Relaxed structures from a DFT study of Hf(NMe2)4 adsorbed on Si0.5Ge0.5(100), with OH on each dimer's Si and H on its Ge, on alternate sides of the row

They can include metastable forms and reference structures, such as a clean host or a free molecule. Learned potentials proposed many of the starting structures, and made any amorphous part.

A slab (C8Ge28H48HfN4O4Si28), relaxed in r2SCAN+rVV10 with the first 32 atoms held:
121
Lattice="11.0667 0 0 0 11.0667 0 0 0 35" pbc="T T F"
H 3.598 0.842 5.015
H 9.121 0.841 5.006
H 4.704 1.916 5.021
H 10.257 1.954 5.036
H 0.807 3.582 5.037
H 6.372 3.599 5.017
H 1.93 4.685 5.029
H 7.483 4.721 5.046
H 9.133 6.326 5.044
H 3.584 6.371 5
H 4.724 7.489 5.036
H 10.237 7.505 5.044
H 0.831 9.102 5.049
H 6.342 9.119 5.042
H 1.928 10.234 5.017
H 7.467 10.225 5.018
Ge 2.767 0 5.959
Ge 8.3 0 5.959
Si 0 2.767 5.959
Ge 5.533 2.767 5.959
Ge 2.767 5.533 5.959
Si 8.3 5.533 5.959
Si 0 8.3 5.959
Si 5.533 8.3 5.959
Si 1.383 1.383 7.343
Ge 6.917 1.383 7.343
Si 4.15 4.15 7.343
Ge 9.683 4.15 7.343
Si 1.383 6.917 7.343
Si 6.917 6.917 7.343
Ge 4.15 9.683 7.343
Ge 9.683 9.683 7.343
Si 2.725 2.812 8.675
Si 0.051 5.517 8.704
Ge 5.533 5.527 8.722
Ge 2.756 8.271 8.74
Si 8.26 8.304 8.687
Si 5.546 11.054 8.715
Ge 0.001 0.038 8.76
Ge 8.332 2.739 8.785
Ge 4.12 1.398 9.992
Ge 9.667 6.904 9.991
Si 1.375 4.139 10.136
Si 6.931 4.155 10.064
Si 1.398 9.69 10.057
Si 9.723 1.4 10.219
Ge 4.152 6.902 10.222
Ge 6.902 9.667 10.158
Si 2.768 11.057 11.345
Ge 5.529 2.788 11.397
Si 8.278 5.54 11.351
Ge 11.065 8.314 11.384
Si 0.047 2.771 11.563
Si 5.53 8.296 11.614
Ge 8.342 11.062 11.611
Ge 2.73 5.483 11.651
Si 1.462 1.296 12.805
Ge 9.65 4.239 12.837
Si 6.969 6.837 12.82
Si 4.074 9.752 12.806
Ge 6.84 1.417 12.93
Si 9.771 9.626 12.896
Ge 4.24 4.092 13.016
Ge 1.285 6.976 12.983
Si 5.019 0.39 14.096
Ge 3.282 2.138 14.144
Ge 7.794 3.316 14.128
Ge 8.754 7.817 14.078
Ge 2.253 8.912 14.121
Si 0.484 10.623 14.065
Si 6.104 5.104 14.186
Si 10.46 6.075 14.155
H 2.238 4.877 15.435
H 3.507 6.108 15.428
H 8.323 8.205 15.497
O 0.01 0.011 15.595
H 2.838 2.424 15.594
H 8.212 2.98 15.582
H 2.668 8.632 15.576
O 5.4 10.832 15.586
O 5.9 5.562 15.726
O 10.611 5.69 15.77
H 0.353 5.225 16.015
H 6.028 0.266 16.114
H 0.644 0.548 16.079
C 2.809 5.58 16.08
H 2.095 6.331 16.463
H 5.426 2.527 16.587
H 8.12 5.405 16.72
N 3.493 4.888 17.136
H 1.897 3.53 17.428
H 6.606 1.616 17.558
C 5.662 2.192 17.605
H 7.699 7.617 17.596
Hf 5.487 5.146 17.654
N 7.945 5.527 17.717
H 9.397 7.082 17.683
H 4.862 1.497 17.904
C 2.54 4.228 17.997
C 8.382 6.897 18.045
H 3.639 7.566 17.98
H 8.537 3.54 18.07
H 9.85 4.734 18.239
C 8.786 4.542 18.415
N 5.772 3.317 18.503
H 1.866 4.947 18.495
H 3.047 3.652 18.774
C 4.203 7.674 18.908
H 4.652 8.679 18.909
N 5.21 6.64 19.02
H 8.359 7.027 19.126
H 8.591 4.597 19.487
H 3.487 7.635 19.744
H 7.01 2.371 19.939
C 6.049 2.904 19.857
H 5.272 2.223 20.237
H 6.712 5.977 20.335
C 5.945 6.754 20.257
H 6.453 7.727 20.353
H 6.086 3.766 20.527
H 5.284 6.648 21.132

A slab (Ge28H24O4Si28), relaxed in r2SCAN+rVV10 with the first 32 atoms held:
84
Lattice="11.0667 0 0 0 11.0667 0 0 0 28" pbc="T T F"
H 3.598 0.842 5.015
H 9.121 0.841 5.006
H 4.704 1.916 5.021
H 10.257 1.954 5.036
H 0.807 3.582 5.037
H 6.372 3.599 5.017
H 1.93 4.685 5.029
H 7.483 4.721 5.046
H 9.133 6.326 5.044
H 3.584 6.371 5
H 4.724 7.489 5.036
H 10.237 7.505 5.044
H 0.831 9.102 5.049
H 6.342 9.119 5.042
H 1.928 10.234 5.017
H 7.467 10.225 5.018
Ge 2.767 0 5.959
Ge 8.3 0 5.959
Si 0 2.767 5.959
Ge 5.533 2.767 5.959
Ge 2.767 5.533 5.959
Si 8.3 5.533 5.959
Si 0 8.3 5.959
Si 5.533 8.3 5.959
Si 1.383 1.383 7.343
Ge 6.917 1.383 7.343
Si 4.15 4.15 7.343
Ge 9.683 4.15 7.343
Si 1.383 6.917 7.343
Si 6.917 6.917 7.343
Ge 4.15 9.683 7.343
Ge 9.683 9.683 7.343
Si 2.723 2.809 8.674
Si 0.048 5.516 8.703
Ge 5.538 5.528 8.722
Ge 2.755 8.275 8.742
Si 8.257 8.305 8.688
Si 5.545 11.052 8.714
Ge -0.001 0.041 8.761
Ge 8.334 2.738 8.787
Ge 4.116 1.39 9.989
Ge 9.663 6.903 9.989
Si 1.366 4.131 10.131
Si 6.937 4.158 10.065
Si 1.398 9.697 10.059
Si 9.716 1.395 10.226
Ge 4.165 6.915 10.216
Ge 6.903 9.671 10.163
Ge 5.537 2.773 11.38
Si 8.284 5.541 11.362
Ge 11.058 8.319 11.374
Si 2.766 11.059 11.358
Si 0.034 2.767 11.571
Ge 2.731 5.491 11.611
Si 5.537 8.306 11.629
Ge 8.335 11.061 11.63
Si 1.454 1.3 12.817
Si 6.98 6.841 12.836
Si 4.085 9.771 12.827
Ge 6.839 1.434 12.947
Ge 9.643 4.235 12.856
Ge 1.296 6.975 12.943
Si 9.774 9.616 12.908
Ge 4.217 4.08 12.956
Si 5.011 0.442 14.117
Ge 3.26 2.17 14.144
Si 6.049 5.084 14.123
Ge 8.792 7.787 14.109
Ge 2.259 8.891 14.112
Si 0.496 10.619 14.075
Ge 7.779 3.332 14.159
Si 10.517 6.056 14.152
H 8.373 8.147 15.549
O 0.137 0.114 15.596
H 2.828 2.513 15.58
H 8.185 2.995 15.604
O 5.565 5.521 15.649
H 2.667 8.566 15.564
O 5.493 11.057 15.639
O 10.781 5.707 15.751
H 0.328 4.994 15.95
H 10.649 10.62 16.144
H 6.231 5.923 16.214
H 4.861 10.545 16.152

The free adsorbate (C8H24HfN4), relaxed in r2SCAN+rVV10:
37
C8H24HfN4
Hf 0 0 0.007
C -1.481 1.902 -2.026
N -0.619 0.769 -1.774
C -0.23 0.101 -2.999
H -0.986 2.656 -2.656
H -2.405 1.604 -2.545
H -1.768 2.383 -1.088
H -1.103 -0.256 -3.567
H 0.399 -0.769 -2.784
H 0.341 0.766 -3.663
C 2.935 0.963 -0.656
N 1.965 0.448 0.283
C 2.521 0.303 1.614
H 3.807 0.298 -0.745
H 2.49 1.07 -1.647
H 3.314 1.951 -0.35
H 1.765 -0.072 2.312
H 2.89 1.261 2.012
H 3.363 -0.404 1.629
C -0.877 2.17 1.873
N -1.119 0.787 1.512
C -2.121 0.174 2.353
H -0.097 2.607 1.238
H -0.543 2.271 2.917
H -1.78 2.788 1.757
H -2.277 -0.867 2.065
H -1.828 0.188 3.414
H -3.088 0.694 2.28
C -1.483 -2.547 -0.449
N -0.206 -2.022 -0.01
C 0.74 -3.071 0.291
H -2.175 -1.732 -0.694
H -1.384 -3.171 -1.35
H -1.963 -3.163 0.326
H 1.693 -2.644 0.61
H 0.377 -3.729 1.095
H 0.934 -3.709 -0.584
